Relaxed surfaces of NiCu2Pt4Co2 (P-3m1)

Miller indices refer to the conventional cell with roughly a = 2.7 Å, c = 18.9 Å. A slab's termination, or an adsorbate's site, needn't be the most stable one. Unless it was free, the lattice is the bulk crystal's, which may come from another functional.

A (0001) slab (4 Co, 4 Cu, 2 Ni and 8 Pt atoms), relaxed in RPBE:
18
Lattice="2.7252 0 0 -1.3626 2.3601 0 0 0 50.6717" pbc="T T F"
Pt 1.363 0.787 7.103
Co 0 0 9.219
Pt 0 1.573 11.373
Cu 1.363 0.787 13.605
Ni 0 0 15.591
Cu 0 1.573 17.578
Pt 1.363 0.787 19.809
Co 0 0 21.964
Pt 0 1.573 24.086
Pt 1.363 0.787 26.586
Co 0 0 28.708
Pt 0 1.573 30.863
Cu 1.363 0.787 33.094
Ni 0 0 35.08
Cu 0 1.573 37.066
Pt 1.363 0.787 39.299
Co 0 0 41.452
Pt 0 1.573 43.569

A (0001) slab with O added as an adsorbate (16 Co, 16 Cu, 8 Ni, 1 O and 32 Pt atoms, net moment 0.9 μB), relaxed in RPBE with the first 64 atoms held:
73
Lattice="5.4505 0 0 -2.7252 4.7203 0 0 0 50.6717" pbc="T T F"
Pt 1.363 0.787 5.853
Pt 4.088 0.787 5.853
Pt 0 3.147 5.853
Pt 2.725 3.147 5.853
Co 0 0 7.969
Co 2.725 0 7.969
Co -1.363 2.36 7.969
Co 1.363 2.36 7.969
Pt 0 1.573 10.123
Pt 2.725 1.573 10.123
Pt -1.363 3.934 10.123
Pt 1.363 3.934 10.123
Cu 1.363 0.787 12.355
Cu 4.088 0.787 12.355
Cu 0 3.147 12.355
Cu 2.725 3.147 12.355
Ni 0 0 14.341
Ni 2.725 0 14.341
Ni -1.363 2.36 14.341
Ni 1.363 2.36 14.341
Cu 0 1.573 16.328
Cu 2.725 1.573 16.328
Cu -1.363 3.934 16.328
Cu 1.363 3.934 16.328
Pt 1.363 0.787 18.559
Pt 4.088 0.787 18.559
Pt 0 3.147 18.559
Pt 2.725 3.147 18.559
Co 0 0 20.714
Co 2.725 0 20.714
Co -1.363 2.36 20.714
Co 1.363 2.36 20.714
Pt 0 1.573 22.836
Pt 2.725 1.573 22.836
Pt -1.363 3.934 22.836
Pt 1.363 3.934 22.836
Pt 1.363 0.787 25.336
Pt 4.088 0.787 25.336
Pt 0 3.147 25.336
Pt 2.725 3.147 25.336
Co 0 0 27.458
Co 2.725 0 27.458
Co -1.363 2.36 27.458
Co 1.363 2.36 27.458
Pt 0 1.573 29.613
Pt 2.725 1.573 29.613
Pt -1.363 3.934 29.613
Pt 1.363 3.934 29.613
Cu 1.363 0.787 31.844
Cu 4.088 0.787 31.844
Cu 0 3.147 31.844
Cu 2.725 3.147 31.844
Ni 0 0 33.83
Ni 2.725 0 33.83
Ni -1.363 2.36 33.83
Ni 1.363 2.36 33.83
Cu 0 1.573 35.816
Cu 2.725 1.573 35.816
Cu -1.363 3.934 35.816
Cu 1.363 3.934 35.816
Pt 1.363 0.787 38.049
Pt 4.088 0.787 38.049
Pt 0 3.147 38.049
Pt 2.725 3.147 38.049
Co -1.363 2.36 40.234
Co 1.363 2.366 40.182
Co 0.005 4.717 40.182
Co 2.72 4.717 40.182
Pt -0.024 1.587 42.332
Pt 2.749 1.587 42.332
Pt -1.363 3.906 42.332
Pt 1.363 3.934 42.288
O 1.363 0.787 43.692

A (0001) slab with O2H added as an adsorbate (16 Co, 16 Cu, 1 H, 8 Ni, 2 O and 32 Pt atoms, net moment 0.3 μB), relaxed in RPBE with the first 64 atoms held:
75
Lattice="5.4505 0 0 -2.7252 4.7203 0 0 0 50.6717" pbc="T T F"
Pt 1.363 0.787 5.853
Pt 4.088 0.787 5.853
Pt 0 3.147 5.853
Pt 2.725 3.147 5.853
Co 0 0 7.969
Co 2.725 0 7.969
Co -1.363 2.36 7.969
Co 1.363 2.36 7.969
Pt 0 1.573 10.123
Pt 2.725 1.573 10.123
Pt -1.363 3.934 10.123
Pt 1.363 3.934 10.123
Cu 1.363 0.787 12.355
Cu 4.088 0.787 12.355
Cu 0 3.147 12.355
Cu 2.725 3.147 12.355
Ni 0 0 14.341
Ni 2.725 0 14.341
Ni -1.363 2.36 14.341
Ni 1.363 2.36 14.341
Cu 0 1.573 16.328
Cu 2.725 1.573 16.328
Cu -1.363 3.934 16.328
Cu 1.363 3.934 16.328
Pt 1.363 0.787 18.559
Pt 4.088 0.787 18.559
Pt 0 3.147 18.559
Pt 2.725 3.147 18.559
Co 0 0 20.714
Co 2.725 0 20.714
Co -1.363 2.36 20.714
Co 1.363 2.36 20.714
Pt 0 1.573 22.836
Pt 2.725 1.573 22.836
Pt -1.363 3.934 22.836
Pt 1.363 3.934 22.836
Pt 1.363 0.787 25.336
Pt 4.088 0.787 25.336
Pt 0 3.147 25.336
Pt 2.725 3.147 25.336
Co 0 0 27.458
Co 2.725 0 27.458
Co -1.363 2.36 27.458
Co 1.363 2.36 27.458
Pt 0 1.573 29.613
Pt 2.725 1.573 29.613
Pt -1.363 3.934 29.613
Pt 1.363 3.934 29.613
Cu 1.363 0.787 31.844
Cu 4.088 0.787 31.844
Cu 0 3.147 31.844
Cu 2.725 3.147 31.844
Ni 0 0 33.83
Ni 2.725 0 33.83
Ni -1.363 2.36 33.83
Ni 1.363 2.36 33.83
Cu 0 1.573 35.816
Cu 2.725 1.573 35.816
Cu -1.363 3.934 35.816
Cu 1.363 3.934 35.816
Pt 1.363 0.787 38.049
Pt 4.088 0.787 38.049
Pt 0 3.147 38.049
Pt 2.725 3.147 38.049
Co 0.005 0.07 40.204
Co -1.316 2.329 40.202
Co 1.31 2.328 40.196
Co -0.004 4.72 40.179
Pt 2.721 1.57 42.293
Pt -1.363 3.926 42.288
Pt 1.363 3.929 42.282
Pt 0.001 1.565 42.408
O -0.12 1.498 44.516
O 1.159 1.573 45.165
H 1.207 2.521 45.412
